Relaxed structures: F-43m CdS(110) on P3221 SiO2(01-11)

4 cells of CdS(110) on 3 of SiO2(01-11), with [1-12] along [1-213]; the film is strained by +1.8% and +1.1% in the plane and −1.5% along its normal. The learned potential PET-MAD placed the film on the substrate, for up to three pairs of terminations. DFT then relaxed up to 6 Å on each side of the interface, with the rest of the substrate held and the rest of the film rigid, and the same atoms of each slab alone.

The interface (44 Cd, 108 O, 44 S and 54 Si atoms), relaxed in r2SCAN+rVV10:
250
Lattice="-2.437 6.8404 0 -12.185 -6.8404 0 0 0 56" pbc="T T F"
O -13.514 -1.362 7.596
O -8.64 -1.362 7.596
O -3.766 -1.362 7.596
O -10.377 -3.368 8.395
O -7.94 3.472 8.395
O -3.065 3.472 8.395
Si -9.454 -2.025 8.71
Si -4.58 -2.025 8.71
Si -2.143 4.815 8.71
O -12.298 -5.225 8.86
O -9.861 1.616 8.86
O -4.987 1.616 8.86
Si -10.875 -4.575 9.28
Si -8.438 2.265 9.28
Si -3.564 2.265 9.28
O -12.319 0.99 9.409
O -7.445 0.99 9.409
O -2.571 0.99 9.409
O -10.539 -0.976 9.499
O -5.665 -0.976 9.499
O -3.228 5.864 9.499
Si -10.815 0.562 9.565
Si -5.941 0.562 9.565
Si -1.067 0.562 9.565
O -13.479 -2.534 10.068
O -8.605 -2.534 10.068
O -6.168 4.306 10.068
O -11.085 -4.132 10.841
O -8.648 2.708 10.841
O -3.774 2.708 10.841
O -10.47 0.84 11.511
O -5.596 0.84 11.511
O -0.722 0.84 11.511
Si -13.465 -2.137 11.599
Si -8.591 -2.137 11.599
Si -6.154 4.703 11.599
O -12.473 -0.868 11.883
O -7.599 -0.867 11.883
O -2.725 -0.868 11.883
Si -12.012 -4.604 12.033
Si -9.575 2.236 12.033
Si -4.701 2.236 12.033
O -10.006 -1.704 12.234
O -5.132 -1.704 12.234
O -2.695 5.136 12.234
O -13.042 -3.454 12.462
O -8.168 -3.454 12.462
Si -11.025 -0.511 12.453
Si -6.151 -0.511 12.453
Si -1.277 -0.511 12.453
O -5.731 3.386 12.462
O -11.078 -4.918 13.288
O -8.641 1.922 13.288
O -3.767 1.922 13.288
O -11.078 -0.194 14.029
O -6.204 -0.194 14.029
O -1.33 -0.194 14.029
Si -11.053 -4.657 14.884
Si -8.616 2.183 14.884
Si -3.742 2.183 14.884
O -12.947 -1.725 15.032
O -8.073 -1.725 15.032
O -3.199 -1.725 15.032
O -10.093 -3.396 15.204
O -7.656 3.445 15.204
O -2.782 3.444 15.204
Si -12.012 -0.438 15.319
Si -7.138 -0.438 15.319
Si -2.264 -0.438 15.319
O -12.53 -4.321 15.434
O -10.093 2.519 15.434
O -5.219 2.519 15.434
O -12.947 0.849 15.607
O -8.073 0.849 15.607
O -3.199 0.849 15.607
Si -13.49 -3.06 15.755
Si -8.616 -3.06 15.755
Si -6.179 3.78 15.755
O -11.078 -0.683 16.61
O -6.204 -0.683 16.61
O -1.33 -0.683 16.61
O -13.515 -2.799 17.35
O -8.641 -2.799 17.35
O -6.204 4.042 17.35
Si -11.053 -0.421 18.206
Si -6.179 -0.421 18.206
Si -1.305 -0.421 18.206
O -10.51 -4.33 18.354
O -8.073 2.51 18.354
O -3.199 2.51 18.354
O -10.093 0.84 18.526
O -5.219 0.84 18.526
O -0.345 0.84 18.526
Si -9.575 -3.043 18.641
Si -7.138 3.797 18.641
Si -2.264 3.797 18.641
O -12.53 -0.085 18.756
O -7.656 -0.085 18.756
O -2.782 -0.085 18.756
O -10.51 -1.756 18.928
O -5.636 -1.756 18.928
O -3.199 5.085 18.928
Si -11.053 -5.665 19.077
Si -8.616 1.176 19.077
Si -3.742 1.176 19.077
O -8.641 -3.287 19.932
O -6.204 3.553 19.932
O -1.33 3.553 19.932
O -11.078 -5.403 20.672
O -8.641 1.437 20.672
O -3.767 1.437 20.672
Si -13.501 -3.028 21.535
Si -8.609 -3.029 21.533
Si -6.13 3.831 21.523
O -10.565 -0.107 21.62
O -5.657 -0.075 21.639
O -7.628 -1.786 21.848
O -5.164 5.096 21.83
O -12.538 -1.773 21.859
Si -9.612 1.16 21.933
Si -11.938 -5.595 22.043
O -0.623 -0.114 21.963
Si -4.69 1.182 21.95
O -10.083 -2.679 22.082
O -5.175 -2.676 22.054
O -2.78 4.127 22.125
O -12.964 -4.368 22.235
O -8.08 -4.378 22.241
O -5.578 2.502 22.255
Si -11.062 -1.429 22.41
Si -6.148 -1.426 22.377
Si -3.73 5.373 22.533
O -3.634 0.867 23.127
O -8.716 0.816 23.222
O -10.982 -5.57 23.354
O -11.076 -1.153 24
O -6.103 -1.14 23.957
O -3.897 5.456 24.138
Si -3.705 1.178 24.705
Si -8.638 1.069 24.807
Si -10.947 -5.497 24.974
O -7.83 -2.793 24.976
O -12.979 -2.658 24.992
O -5.226 1.578 24.981
O -7.712 2.377 25.038
O -2.736 2.421 25.079
Si -6.931 -1.454 25.307
Si -11.953 -1.414 25.35
O -5.818 4.107 25.395
O -9.932 -4.323 25.48
O -8.051 -0.244 25.53
O -12.991 -0.133 25.501
O -3.279 -0.106 25.547
O -10.064 1.416 25.48
Si -4.828 5.389 25.472
O -12.418 -5.153 25.625
Si -6.257 2.589 25.685
Si -1.35 2.88 25.75
Si -8.364 -4.031 25.859
O -6.077 -1.491 26.639
O -11.137 -1.682 26.668
O -3.974 5.277 26.82
S -6.254 1.949 27.691
Cd -2.214 6.161 27.653
S -1.804 3.41 27.81
S -8.096 -3.491 27.928
Cd -10.712 -3.291 27.994
Cd -7.469 -0.764 28.052
Cd -4.439 3.664 28.259
S -10.532 -5.798 28.471
Cd -8.295 2.867 29.36
Cd -11.246 -0.021 29.863
S -1.311 0.27 29.944
S -8.691 0.36 29.851
S -6.17 4.191 30.067
Cd -13.106 -4.144 30.249
S -11.205 -2.535 30.336
Cd -3.569 -0.242 30.604
S -7.225 -3.024 31.749
S -2.53 3.862 31.911
Cd -9.67 -3.655 32.025
Cd -7.557 -0.532 31.999
Cd -4.946 3.149 32.039
Cd -2.434 6.437 32.03
S -5.231 0.628 32.122
S -12.328 0.659 32.11
S -11.11 -2.899 34.029
Cd -11.077 -0.345 34.03
Cd -3.766 -0.345 34.03
S -8.673 0.521 34.029
S -1.362 0.522 34.029
Cd -8.64 3.075 34.03
Cd -1.329 3.075 34.03
S -6.236 3.942 34.029
Cd -9.859 -3.765 36.071
S -7.455 -2.899 36.07
Cd -7.422 -0.345 36.071
S -12.329 0.522 36.07
S -5.018 0.522 36.07
Cd -4.985 3.075 36.071
S -2.581 3.942 36.07
Cd -2.548 6.495 36.071
S -11.11 -2.899 38.111
Cd -11.077 -0.345 38.112
Cd -3.766 -0.345 38.112
S -8.673 0.521 38.111
S -1.362 0.522 38.111
Cd -8.64 3.075 38.112
Cd -1.329 3.075 38.112
S -6.236 3.942 38.111
Cd -9.859 -3.765 40.153
S -7.455 -2.899 40.152
Cd -7.422 -0.345 40.153
S -12.329 0.522 40.152
S -5.018 0.522 40.152
Cd -4.985 3.075 40.153
S -2.581 3.942 40.152
Cd -2.548 6.495 40.153
S -11.11 -2.899 42.193
Cd -11.077 -0.345 42.194
Cd -3.766 -0.345 42.194
S -8.673 0.521 42.193
S -1.362 0.522 42.193
Cd -8.64 3.075 42.194
Cd -1.329 3.075 42.194
S -6.236 3.942 42.193
Cd -9.823 -3.789 44.175
Cd -7.386 -0.369 44.175
Cd -4.949 3.051 44.175
Cd -2.512 6.471 44.175
S -7.421 -2.922 44.262
S -12.296 0.498 44.262
S -4.984 0.498 44.262
S -2.547 3.918 44.262
S -11.089 -2.918 46.223
S -8.652 0.502 46.223
S -1.341 0.502 46.223
S -6.215 3.923 46.223
Cd -11.047 -0.372 46.368
Cd -3.736 -0.372 46.368
Cd -8.61 3.048 46.368
Cd -1.299 3.048 46.368
Cd -9.488 -4.024 47.792
Cd -14.362 -0.604 47.792
Cd -7.051 -0.604 47.792
Cd -4.614 2.816 47.792
S -7.354 -2.969 48.421
S -12.227 0.452 48.421
S -4.917 0.452 48.421
S -2.48 3.872 48.421

The strained slab of F-43m CdS(110) alone (44 Cd and 44 S atoms), relaxed in r2SCAN+rVV10:
88
Lattice="-2.437 6.8404 0 -12.185 -6.8404 0 0 0 34.56" pbc="T T F"
S -7.361 -2.953 6.972
S -12.235 0.467 6.972
S -4.924 0.468 6.972
S -2.487 3.888 6.972
Cd -9.494 -4.01 7.604
Cd -14.368 -0.589 7.604
Cd -7.058 -0.59 7.604
Cd -4.62 2.831 7.604
Cd -11.048 -0.362 9.022
Cd -3.737 -0.362 9.022
Cd -8.611 3.058 9.022
Cd -1.3 3.058 9.022
S -11.093 -2.906 9.173
S -8.656 0.514 9.173
S -1.345 0.514 9.173
S -6.219 3.934 9.173
S -7.426 -2.913 11.131
S -12.301 0.507 11.131
S -4.99 0.507 11.131
S -2.553 3.927 11.131
Cd -9.824 -3.784 11.217
Cd -7.387 -0.364 11.217
Cd -4.95 3.057 11.217
Cd -2.513 6.477 11.217
S -11.118 -2.893 13.196
Cd -11.085 -0.34 13.197
Cd -3.774 -0.34 13.197
S -8.681 0.527 13.196
S -1.37 0.527 13.196
Cd -8.648 3.081 13.197
Cd -1.337 3.081 13.197
S -6.244 3.947 13.196
Cd -9.867 -3.76 15.238
S -7.463 -2.893 15.237
Cd -7.43 -0.34 15.238
S -12.337 0.527 15.237
S -5.026 0.527 15.237
Cd -4.993 3.081 15.238
S -2.588 3.947 15.237
Cd -2.556 6.501 15.238
S -11.118 -2.893 17.278
Cd -11.085 -0.34 17.279
Cd -3.774 -0.34 17.279
S -8.681 0.527 17.278
S -1.37 0.527 17.278
Cd -8.648 3.081 17.279
Cd -1.337 3.081 17.279
S -6.244 3.947 17.278
Cd -9.867 -3.76 19.32
S -7.463 -2.893 19.319
Cd -7.43 -0.34 19.32
S -12.337 0.527 19.319
S -5.026 0.527 19.319
Cd -4.993 3.081 19.32
S -2.588 3.947 19.319
Cd -2.556 6.501 19.32
S -11.118 -2.893 21.36
Cd -11.085 -0.34 21.361
Cd -3.774 -0.34 21.361
S -8.681 0.527 21.36
S -1.37 0.527 21.36
Cd -8.648 3.081 21.361
Cd -1.337 3.081 21.361
S -6.244 3.947 21.36
Cd -9.831 -3.783 23.342
Cd -7.394 -0.363 23.342
Cd -4.957 3.057 23.342
Cd -2.52 6.477 23.342
S -7.429 -2.916 23.429
S -12.303 0.504 23.429
S -4.992 0.504 23.429
S -2.555 3.924 23.429
S -11.097 -2.912 25.39
S -8.66 0.508 25.39
S -1.349 0.508 25.39
S -6.223 3.928 25.39
Cd -11.055 -0.366 25.535
Cd -3.744 -0.366 25.535
Cd -8.618 3.054 25.535
Cd -1.307 3.054 25.535
Cd -9.496 -4.019 26.959
Cd -14.37 -0.598 26.959
Cd -7.059 -0.598 26.959
Cd -4.622 2.822 26.959
S -7.361 -2.963 27.588
S -12.235 0.457 27.588
S -4.924 0.457 27.588
S -2.487 3.877 27.588
